Relaxed structures: In(101) on ZrSiO4(101) (zircon structure)

The metal film is strained to fit the substrate, and the learned potential PET-MAD placed it. DFT then relaxed the substrate's upper half and the film's two nearest planes, with the rest of the film rigid.

The strained film alone (40 In atoms), relaxed in r2SCAN+rVV10:
40
Lattice="5.5476 0 0 0.7091 15.924 0 0 0 29.5926" pbc="T T F"
In 1.496 0.523 15.423
In 1.727 6.883 15.432
In 4.575 8.469 15.438
In 2.052 13.256 15.417
In 4.321 2.102 15.473
In 1.59 3.679 15.501
In 4.425 5.292 15.518
In 1.885 10.065 15.498
In 4.749 11.652 15.533
In 4.894 14.854 15.461
In 4.85 0.397 18.294
In 2.147 1.978 18.3
In 4.989 3.576 18.298
In 2.289 5.181 18.301
In 5.134 6.777 18.287
In 2.423 8.359 18.291
In 5.265 9.95 18.293
In 2.567 11.556 18.289
In 5.41 13.149 18.307
In 2.703 14.724 18.278
In 4.821 0.458 21.314
In 2.118 2.051 21.314
In 4.962 3.643 21.314
In 2.26 5.235 21.314
In 5.104 6.828 21.314
In 2.401 8.42 21.314
In 5.246 10.013 21.314
In 2.543 11.605 21.314
In 5.388 13.197 21.314
In 2.685 14.79 21.314
In 2.875 0.304 24.013
In 0.172 1.896 24.013
In 3.017 3.488 24.013
In 0.314 5.081 24.013
In 3.158 6.673 24.013
In 0.455 8.265 24.013
In 3.3 9.858 24.013
In 0.597 11.45 24.013
In 3.442 13.043 24.013
In 0.739 14.635 24.013

The substrate's slab alone (48 O, 12 Si and 12 Zr atoms), relaxed in r2SCAN+rVV10:
72
Lattice="5.5476 0 0 0.7091 15.924 0 0 0 29.5926" pbc="T T F"
O 4.968 -0.001 5.5
O 1.8 3.21 5.5
O 3.356 5.307 5.5
O 5.735 8.518 5.5
O 1.743 10.615 5.5
O 4.122 13.826 5.5
Zr 0.808 1.458 5.588
Zr 4.743 6.766 5.588
Zr 3.13 12.074 5.588
O 4.733 2.661 5.89
O 3.12 7.969 5.89
O 1.507 13.277 5.89
Si 2.102 4.612 6.243
Si 0.489 9.92 6.243
Si 4.424 15.228 6.243
O 2.374 0.297 6.271
O 0.762 5.605 6.271
O 4.696 10.913 6.271
Si 4.793 2.615 7.475
Si 3.18 7.924 7.475
Si 1.567 13.232 7.475
O 0.576 1.629 7.636
O 4.511 6.937 7.636
O 2.898 12.245 7.636
O 2.226 4.519 7.909
O 0.613 9.827 7.909
O 4.548 15.135 7.909
O 3.516 2.037 8.271
O 4.976 4.005 8.271
O 1.903 7.345 8.271
O 3.363 9.313 8.271
O 5.838 12.653 8.271
O 1.75 14.621 8.271
Zr 2.096 0.502 8.592
Zr 0.483 5.811 8.592
Zr 4.418 11.118 8.592
Zr 3.175 3.815 9.66
Zr 1.562 9.123 9.66
Zr 5.497 14.431 9.66
O 0.327 0.287 9.989
O 1.787 2.258 9.989
O 4.261 5.596 9.989
O 5.722 7.566 9.989
O 2.648 10.903 9.989
O 4.109 12.874 9.989
O 1.461 5.085 10.377
O 5.396 10.393 10.377
O 3.783 15.701 10.377
O 4.717 2.672 10.629
O 3.104 7.98 10.629
O 1.491 13.288 10.629
Si 0.501 1.685 10.777
Si 4.436 6.993 10.777
Si 2.823 12.301 10.777
O 2.923 4.001 12.004
O 1.31 9.309 12.004
O 5.245 14.617 12.004
Si 1.589 4.991 12.053
Si 5.523 10.299 12.053
Si 3.91 15.607 12.053
O 0.568 1.635 12.363
O 4.503 6.943 12.363
O 2.89 12.251 12.363
Zr 4.494 2.837 12.671
Zr 2.881 8.145 12.671
Zr 1.268 13.453 12.671
O 3.501 1.086 12.787
O 0.333 4.296 12.787
O 1.888 6.394 12.786
O 4.267 9.604 12.787
O 5.823 11.702 12.786
O 2.655 14.912 12.787

The strained film alone (40 In atoms), relaxed in r2SCAN+rVV10:
40
Lattice="5.5476 0 0 0.7091 15.924 0 0 0 29.5926" pbc="T T F"
In 1.793 0.557 14.768
In 4.638 2.149 14.768
In 1.935 3.742 14.768
In 4.779 5.334 14.768
In 2.076 6.927 14.768
In 4.921 8.519 14.768
In 2.218 10.111 14.768
In 5.063 11.704 14.768
In 2.36 13.296 14.768
In 5.205 14.889 14.768
In 5.419 0.423 17.605
In 2.716 2.016 17.605
In 5.561 3.608 17.605
In 2.858 5.201 17.605
In 5.702 6.793 17.605
In 2.999 8.385 17.605
In 5.844 9.978 17.605
In 3.141 11.57 17.605
In 5.986 13.163 17.605
In 3.283 14.755 17.605
In 3.464 0.287 20.4
In 0.761 1.88 20.4
In 3.606 3.472 20.4
In 0.903 5.064 20.4
In 3.747 6.657 20.4
In 1.044 8.249 20.4
In 3.889 9.842 20.4
In 1.186 11.434 20.4
In 4.031 13.027 20.4
In 1.328 14.619 20.4
In 1.518 0.133 23.099
In 4.362 1.725 23.099
In 1.66 3.317 23.099
In 4.504 4.91 23.099
In 1.801 6.502 23.099
In 4.646 8.095 23.099
In 1.943 9.687 23.099
In 4.788 11.279 23.099
In 2.085 12.872 23.099
In 4.93 14.464 23.099
